Relaxed structures from a DFT study of Mg on Ga's site at the perfect basal screw dislocation in GaN (P63mc)

They can include metastable forms and reference structures, such as a clean host or a free molecule. Learned potentials proposed many of the starting structures, and made any amorphous part.

The defect in the dipole's cell (Ga287MgN288, charge +1, net moment 1.9 μB), relaxed in r2SCAN:
576
Lattice="16.6421 -15.5336 1.5917 16.5744 15.5336 -1.592 0 0 12.7345" pbc="T T T"
N 23.263 7.456 -0.678
Ga 10.365 8.085 -0.63
N 12.206 7.452 -0.477
Ga 21.43 8.094 -0.512
N 21.434 10.048 -0.495
Ga 12.208 10.672 -0.493
N 21.43 4.871 -0.392
Ga 12.221 5.501 -0.417
N 17.737 7.458 -0.406
Ga 15.899 8.092 -0.399
N 15.899 10.043 -0.406
Ga 17.739 10.68 -0.399
N 15.905 4.865 -0.31
Ga 17.742 5.508 -0.317
N 17.733 12.631 -0.327
Ga 15.895 13.266 -0.305
N 12.205 2.263 -0.181
Ga 21.373 2.915 -0.185
N 17.725 2.274 -0.125
Ga 15.894 2.916 -0.14
N 15.928 -0.317 0.142
Ga 17.757 0.327 0.122
N 21.42 -0.346 0.225
Ga 12.24 0.317 0.185
N 3.861 2.274 0.203
Ga 29.742 2.92 0.18
N 17.769 -2.904 0.327
Ga 15.93 -2.267 0.302
Ga 23.221 0.337 0.324
N 25.968 2.265 0.285
N 12.246 -2.915 0.391
Ga 21.45 -2.284 0.427
N 10.429 -0.322 0.379
Ga 10.412 -2.269 0.534
N 23.296 -2.894 0.631
Ga 7.608 2.902 0.555
N 7.615 4.852 0.608
Ga 26.041 5.495 0.625
N 10.406 -5.494 0.654
Ga 23.307 -4.849 0.656
N 27.01 -5.496 0.934
Ga 6.7 -4.85 0.938
N 9.431 7.443 0.947
Ga 24.199 8.09 0.887
N 6.69 -2.893 0.964
N 24.217 4.85 0.996
Ga 9.444 5.49 0.962
Ga 27.015 -2.262 1.052
Ga 24.163 2.901 1.107
N 20.498 7.462 1.096
Ga 13.135 8.088 1.122
N 13.136 10.037 1.103
Ga 20.504 10.68 1.113
N 28.848 -2.912 1.193
Ga 4.853 -2.272 1.172
N 27.025 -0.314 1.199
N 9.394 2.247 1.243
N 13.148 4.86 1.199
Ga 20.501 5.513 1.196
N 14.974 7.454 1.193
Ga 18.66 8.095 1.179
N 18.663 10.046 1.184
Ga 14.975 10.676 1.187
Ga 6.644 0.348 1.314
N 18.661 4.872 1.283
Ga 14.983 5.504 1.268
N 14.972 12.626 1.27
Ga 18.658 13.267 1.272
N 4.838 -0.319 1.386
N 32.533 -0.316 1.443
Ga 28.84 0.321 1.395
N 20.434 2.267 1.437
Ga 13.137 2.913 1.401
Ga 1.147 0.328 1.472
N 14.969 2.271 1.468
Ga 18.627 2.923 1.457
N 14.994 -13.263 1.707
Ga 18.68 -12.612 1.744
N 18.673 -0.321 1.744
Ga 15 0.322 1.717
N 28.797 2.267 1.749
N 13.175 -0.321 1.792
Ga 20.495 0.332 1.766
Ga 4.795 2.925 1.834
N 18.699 -10.662 1.906
Ga 15.018 -10.028 1.912
N 15.009 -2.907 1.91
Ga 18.687 -2.27 1.915
Ga 26.969 2.916 1.913
N 13.181 -10.671 1.974
Ga 20.535 -10.022 1.994
N 15.01 -8.079 1.989
Ga 18.694 -7.44 2.006
N 18.696 -5.491 2.001
Ga 15.01 -4.857 1.994
N 20.525 -2.91 2.021
Ga 13.171 -2.271 1.957
N 24.283 -0.315 2.038
Ga 9.444 0.317 1.963
N 6.592 2.242 2.02
N 20.535 -8.074 2.093
Ga 13.17 -7.443 2.057
N 13.173 -5.495 2.075
Ga 20.536 -4.86 2.076
N 9.463 -8.088 2.23
N 9.463 -2.903 2.167
Ga 24.243 -2.258 2.236
N 26.995 4.854 2.169
Ga 6.664 5.488 2.189
Ga 24.235 -7.449 2.299
N 24.241 -5.494 2.269
Ga 9.472 -4.855 2.258
N 7.635 -5.489 2.51
Ga 26.079 -4.857 2.514
Ga 7.639 -2.257 2.545
N 23.267 7.446 2.502
N 26.069 -2.905 2.601
N 10.389 4.85 2.595
Ga 23.268 5.493 2.596
Ga 10.366 8.082 2.553
N 12.207 7.45 2.706
Ga 21.431 8.093 2.671
N 21.435 10.046 2.688
Ga 12.21 10.668 2.69
N 3.921 -2.901 2.764
Ga 29.777 -2.27 2.811
N 7.686 -0.311 2.756
Ga 26.044 0.32 2.806
N 23.187 2.242 2.823
Ga 10.38 2.908 2.832
N 21.428 4.874 2.789
Ga 12.221 5.5 2.767
N 17.737 7.459 2.78
Ga 15.898 8.092 2.785
N 15.899 10.042 2.777
Ga 17.739 10.68 2.785
N 15.904 4.866 2.875
Ga 17.74 5.51 2.868
N 17.735 12.631 2.856
Ga 15.897 13.265 2.877
N 2.077 -0.315 3.038
N 29.78 -0.32 2.968
Ga 3.901 0.338 3.025
N 12.206 2.263 3.004
Ga 15.887 2.917 3.05
Ga 21.391 2.923 2.97
Ga 31.607 0.323 3.051
N 17.713 2.274 3.072
N 17.755 -13.259 3.311
Ga 15.925 -12.617 3.317
N 15.923 -0.318 3.329
Ga 17.75 0.327 3.31
N 21.44 -0.324 3.404
Ga 12.24 0.317 3.369
N 3.861 2.274 3.385
Ga 29.74 2.916 3.353
N 15.939 -10.668 3.489
Ga 17.775 -10.025 3.503
N 17.766 -2.904 3.515
Ga 15.928 -2.268 3.488
Ga 23.247 0.349 3.487
N 25.996 2.251 3.506
N 21.465 -10.658 3.587
Ga 12.251 -10.029 3.591
N 17.772 -8.076 3.591
Ga 15.932 -7.441 3.581
N 15.933 -5.491 3.587
Ga 17.772 -4.855 3.584
N 12.246 -2.915 3.575
Ga 21.458 -2.274 3.609
N 10.429 -0.322 3.563
N 12.24 -8.081 3.654
Ga 21.465 -7.444 3.7
N 21.469 -5.492 3.683
Ga 12.244 -4.864 3.672
Ga 10.412 -2.269 3.718
Ga 7.607 2.903 3.739
Ga 10.398 -7.448 3.808
N 10.405 -5.496 3.836
Ga 23.307 -4.852 3.84
N 23.296 -2.897 3.816
N 7.614 4.852 3.792
Ga 26.05 5.494 3.808
N 23.303 -8.092 3.869
N 27.012 -5.5 4.117
Ga 6.7 -4.847 4.122
N 6.69 -2.892 4.148
Ga 9.444 5.489 4.146
N 9.432 7.442 4.131
Ga 24.202 8.087 4.07
Ga 27.019 -2.27 4.232
N 24.225 4.857 4.177
Ga 24.215 2.91 4.263
N 20.501 7.462 4.279
Ga 13.136 8.086 4.306
N 13.138 10.035 4.287
Ga 20.504 10.679 4.297
N 28.852 -2.917 4.376
Ga 4.853 -2.271 4.356
N 27.037 -0.325 4.379
N 9.393 2.247 4.426
N 13.148 4.86 4.384
Ga 20.503 5.513 4.382
N 14.975 7.454 4.377
Ga 18.662 8.096 4.364
N 18.663 10.046 4.368
Ga 14.977 10.674 4.371
Ga 6.644 0.348 4.498
N 18.665 4.872 4.466
Ga 14.984 5.504 4.453
N 14.976 12.624 4.454
Ga 18.658 13.267 4.456
N 4.837 -0.319 4.569
N 32.537 -0.318 4.624
Ga 28.85 0.317 4.577
N 20.466 2.273 4.604
Ga 13.136 2.914 4.588
Ga 18.645 2.922 4.636
Ga 1.15 0.327 4.654
N 14.968 2.272 4.658
N 14.998 -13.262 4.89
Ga 18.681 -12.612 4.925
N 18.683 -0.316 4.926
Ga 14.999 0.322 4.904
Ga 20.508 0.337 4.948
N 28.818 2.261 4.935
N 13.174 -0.321 4.977
Ga 4.794 2.925 5.018
N 18.699 -10.662 5.088
Ga 15.016 -10.029 5.094
N 15.008 -2.907 5.095
Ga 13.17 -2.272 5.141
Ga 18.691 -2.267 5.098
Ga 9.443 0.317 5.147
Ga 26.994 2.911 5.097
N 13.181 -10.673 5.156
Ga 20.535 -10.022 5.178
N 15.009 -8.079 5.172
Ga 13.169 -7.445 5.24
Ga 18.695 -7.439 5.19
N 18.698 -5.488 5.184
Ga 15.009 -4.857 5.178
N 20.529 -2.903 5.202
N 24.292 -0.312 5.212
N 6.591 2.242 5.204
N 20.535 -8.074 5.277
N 13.172 -5.496 5.258
Ga 20.538 -4.856 5.259
N 9.465 -8.088 5.414
Ga 9.472 -4.856 5.441
N 9.463 -2.904 5.35
Ga 24.246 -2.258 5.416
N 27.002 4.851 5.354
Ga 6.664 5.488 5.373
Ga 24.235 -7.452 5.482
N 24.242 -5.497 5.452
N 7.634 -5.491 5.692
Ga 26.079 -4.861 5.695
Ga 7.639 -2.257 5.729
N 23.27 7.447 5.683
Ga 10.366 8.082 5.737
N 26.07 -2.911 5.782
N 10.389 4.851 5.779
Ga 23.276 5.493 5.782
N 3.921 -2.901 5.947
N 7.686 -0.311 5.94
N 12.207 7.451 5.891
Ga 21.433 8.092 5.856
N 21.436 10.046 5.872
Ga 12.212 10.665 5.873
Ga 29.782 -2.275 5.992
Ga 26.056 0.32 5.974
N 23.211 2.246 5.967
Ga 10.379 2.908 6.016
N 21.434 4.877 5.971
Ga 12.221 5.501 5.951
N 17.739 7.458 5.963
Ga 15.899 8.091 5.969
N 15.9 10.041 5.962
Ga 17.739 10.68 5.969
N 17.734 12.631 6.041
N 29.791 -0.326 6.149
Ga 21.414 2.927 6.146
N 15.908 4.865 6.059
Ga 17.745 5.509 6.053
Ga 15.896 13.264 6.062
N 2.076 -0.316 6.223
Ga 3.901 0.338 6.21
Ga 31.615 0.321 6.233
N 12.204 2.263 6.189
Ga 15.898 2.917 6.234
N 17.732 2.276 6.254
N 17.76 -13.26 6.494
Ga 15.931 -12.617 6.495
N 15.93 -0.316 6.512
Ga 17.759 0.329 6.494
Ga 29.765 2.917 6.526
N 21.451 -0.318 6.585
Ga 12.239 0.318 6.553
N 3.861 2.274 6.569
N 15.94 -10.668 6.671
Ga 17.776 -10.024 6.686
N 17.77 -2.901 6.698
Ga 15.93 -2.267 6.671
N 10.428 -0.322 6.747
Ga 23.258 0.355 6.662
N 26.011 2.247 6.687
N 21.465 -10.658 6.771
Ga 12.256 -10.03 6.774
N 12.242 -8.081 6.838
N 17.773 -8.075 6.774
Ga 15.933 -7.441 6.764
N 15.935 -5.491 6.771
Ga 17.773 -4.853 6.768
N 12.245 -2.915 6.759
Ga 21.462 -2.27 6.792
Ga 21.465 -7.444 6.884
N 21.469 -5.491 6.866
Ga 12.244 -4.864 6.856
Ga 10.412 -2.269 6.901
Ga 7.607 2.903 6.923
Ga 10.4 -7.45 6.993
N 10.405 -5.497 7.02
Ga 23.307 -4.854 7.021
N 23.298 -2.899 6.995
N 7.614 4.852 6.975
Ga 26.053 5.487 6.992
N 23.303 -8.091 7.054
N 27.013 -5.499 7.301
Ga 6.7 -4.848 7.306
N 6.69 -2.892 7.331
Ga 9.444 5.49 7.33
N 9.431 7.443 7.315
Ga 24.203 8.088 7.254
Ga 27.024 -2.282 7.406
Ga 24.223 2.904 7.448
N 24.228 4.854 7.358
Ga 4.853 -2.272 7.539
N 27.052 -0.338 7.544
N 20.502 7.461 7.462
Ga 13.136 8.087 7.49
Ga 18.663 8.095 7.547
N 13.137 10.036 7.473
Ga 20.505 10.679 7.48
N 28.857 -2.921 7.559
N 9.392 2.247 7.61
N 13.149 4.86 7.567
Ga 14.985 5.504 7.636
Ga 20.511 5.512 7.568
N 14.975 7.454 7.561
N 18.664 10.045 7.552
Ga 14.976 10.674 7.555
N 14.973 12.625 7.639
Ga 18.658 13.267 7.64
Ga 6.644 0.348 7.682
N 18.672 4.872 7.65
N 4.837 -0.319 7.753
N 32.536 -0.319 7.812
Ga 1.149 0.327 7.84
Ga 28.863 0.309 7.753
N 14.97 2.272 7.837
N 20.495 2.279 7.789
Ga 13.138 2.914 7.769
Ga 18.663 2.924 7.823
N 15.016 -13.265 8.072
Ga 18.68 -12.613 8.11
N 18.694 -0.313 8.109
Ga 15.001 0.323 8.086
Ga 20.521 0.342 8.134
N 28.857 2.254 8.105
N 13.176 -0.321 8.159
Ga 4.793 2.925 8.202
Ga 27.048 2.897 8.246
N 13.186 -10.673 8.34
N 18.699 -10.662 8.272
Ga 15.02 -10.028 8.278
N 15.009 -2.907 8.277
Ga 13.171 -2.271 8.324
Ga 18.695 -2.264 8.281
Ga 9.443 0.317 8.331
Ga 20.535 -10.022 8.361
N 15.011 -8.078 8.355
Ga 13.17 -7.445 8.423
Ga 18.696 -7.438 8.373
N 13.173 -5.496 8.442
N 18.7 -5.487 8.368
Ga 15.01 -4.857 8.361
Ga 20.54 -4.854 8.442
N 20.534 -2.9 8.385
N 24.297 -0.332 8.387
N 6.591 2.242 8.388
N 20.535 -8.074 8.46
N 9.463 -2.903 8.534
N 27.004 4.837 8.539
N 9.468 -8.092 8.599
N 24.242 -5.493 8.636
Ga 9.472 -4.855 8.624
Ga 24.243 -2.271 8.597
Ga 6.664 5.488 8.557
Ga 24.235 -7.45 8.667
N 7.636 -5.489 8.874
Ga 26.08 -4.861 8.88
Ga 7.639 -2.258 8.913
N 23.269 7.454 8.861
Ga 10.365 8.083 8.922
N 26.074 -2.907 8.964
N 10.389 4.851 8.962
Ga 23.292 5.491 8.979
Ga 21.435 8.093 9.038
N 3.921 -2.901 9.131
N 7.686 -0.311 9.124
Ga 26.058 0.271 9.116
N 23.261 2.227 9.125
Ga 12.221 5.501 9.134
N 12.206 7.452 9.074
N 17.738 7.458 9.146
N 15.899 10.042 9.146
N 21.435 10.047 9.056
Ga 12.208 10.67 9.058
Ga 29.779 -2.275 9.178
Ga 10.379 2.908 9.199
N 15.908 4.866 9.241
N 21.441 4.877 9.157
Ga 17.745 5.509 9.235
Ga 15.899 8.092 9.152
Ga 17.739 10.679 9.152
N 17.733 12.631 9.224
Ga 15.895 13.265 9.246
N 29.782 -0.325 9.341
Ga 21.46 2.93 9.339
N 2.076 -0.316 9.408
Ga 3.901 0.338 9.394
Ga 31.61 0.32 9.42
N 12.205 2.263 9.37
N 17.73 2.275 9.428
Ga 15.898 2.917 9.413
N 17.76 -13.26 9.68
Ga 15.931 -12.618 9.683
N 15.931 -0.316 9.694
Ga 12.24 0.317 9.736
Ga 17.761 0.329 9.675
Ga 29.757 2.917 9.719
N 21.462 -0.314 9.768
Ga 23.275 0.363 9.84
N 26.107 2.168 9.809
N 3.861 2.274 9.754
N 15.941 -10.669 9.856
Ga 17.776 -10.025 9.87
Ga 15.933 -7.44 9.948
N 12.246 -2.914 9.942
N 17.77 -2.902 9.879
Ga 15.931 -2.267 9.853
N 10.429 -0.322 9.93
N 21.465 -10.658 9.955
Ga 12.256 -10.031 9.958
N 12.243 -8.083 10.021
N 17.773 -8.076 9.957
N 15.935 -5.491 9.954
N 21.471 -5.492 10.048
Ga 12.245 -4.862 10.039
Ga 17.773 -4.853 9.951
Ga 21.465 -2.268 9.977
Ga 21.465 -7.444 10.067
Ga 10.412 -2.269 10.085
Ga 7.607 2.903 10.106
N 23.303 -8.091 10.237
Ga 10.402 -7.445 10.175
N 10.406 -5.493 10.202
Ga 23.308 -4.851 10.208
N 23.301 -2.896 10.183
N 7.614 4.852 10.159
Ga 26.033 5.499 10.172
Ga 24.203 8.079 10.437
N 27.011 -5.497 10.487
Ga 6.701 -4.851 10.49
N 6.69 -2.893 10.515
N 24.232 4.902 10.543
Ga 9.444 5.49 10.514
N 9.431 7.443 10.499
Ga 27.013 -2.273 10.597
N 20.502 7.46 10.645
N 28.847 -2.911 10.744
Ga 4.854 -2.272 10.723
N 27.025 -0.31 10.748
N 13.148 4.86 10.75
N 14.974 7.455 10.743
Ga 13.135 8.089 10.673
Ga 18.663 8.094 10.73
N 13.135 10.039 10.655
N 18.663 10.045 10.735
Ga 14.975 10.676 10.739
Ga 20.504 10.68 10.663
N 9.393 2.247 10.793
Mg 24.233 2.863 10.808
N 18.667 4.871 10.832
Ga 14.984 5.504 10.819
Ga 20.507 5.508 10.75
N 14.97 12.627 10.822
Ga 18.658 13.267 10.824
N 4.838 -0.319 10.937
Ga 6.644 0.348 10.865
Ga 28.844 0.314 10.942
N 32.534 -0.318 10.997
Ga 1.148 0.327 11.024
N 14.97 2.271 11.018
N 20.482 2.274 10.958
Ga 13.138 2.914 10.952
Ga 18.657 2.921 10.996
N 15.008 -13.265 11.262
Ga 18.68 -12.613 11.295
N 13.176 -0.321 11.342
N 18.689 -0.316 11.289
Ga 15.001 0.322 11.268
Ga 20.518 0.337 11.315
N 28.805 2.263 11.294
Ga 4.794 2.925 11.386
N 13.186 -10.674 11.525
N 18.699 -10.662 11.456
Ga 15.02 -10.028 11.462
Ga 20.536 -10.022 11.545
N 15.011 -8.079 11.539
Ga 15.01 -4.857 11.544
N 15.009 -2.907 11.46
Ga 13.171 -2.271 11.508
Ga 18.694 -2.266 11.463
Ga 9.443 0.317 11.514
Ga 27.003 2.943 11.488
N 20.535 -8.074 11.644
Ga 13.17 -7.443 11.606
Ga 18.695 -7.44 11.557
N 13.173 -5.495 11.625
N 18.698 -5.49 11.551
Ga 20.538 -4.859 11.623
N 20.53 -2.909 11.562
N 24.277 -0.297 11.59
N 6.591 2.242 11.572
N 9.463 -2.904 11.717
N 27.004 4.863 11.722
Ga 6.664 5.488 11.74
N 9.475 -8.078 11.778
N 24.242 -5.493 11.821
Ga 9.471 -4.858 11.808
Ga 24.239 -2.247 11.785
Ga 24.236 -7.449 11.851
N 7.635 -5.493 12.06
Ga 26.077 -4.854 12.065
Ga 7.639 -2.258 12.096
N 10.389 4.85 12.145
Ga 23.277 5.495 12.129
N 26.067 -2.897 12.152
N 3.921 -2.901 12.314
N 7.686 -0.312 12.307
Ga 29.776 -2.27 12.363
Ga 26.033 0.326 12.357
Ga 10.38 2.908 12.383
N 29.776 -0.317 12.522
N 23.11 2.183 12.47
N 2.076 -0.316 12.59
Ga 3.901 0.337 12.577
Ga 31.605 0.321 12.603
N 17.758 -13.26 12.865
Ga 15.929 -12.617 12.87
N 15.94 -10.668 13.041
N 21.465 -10.658 13.139
Ga 12.26 -10.022 13.139
Ga 17.776 -10.025 13.054
N 17.772 -8.076 13.141
Ga 15.932 -7.441 13.132
N 15.934 -5.491 13.138
Ga 17.773 -4.855 13.134
N 12.244 -8.077 13.206
N 21.469 -5.49 13.233
Ga 12.245 -4.863 13.223
Ga 21.465 -7.443 13.251
N 23.303 -8.091 13.421
Ga 10.4 -7.446 13.359
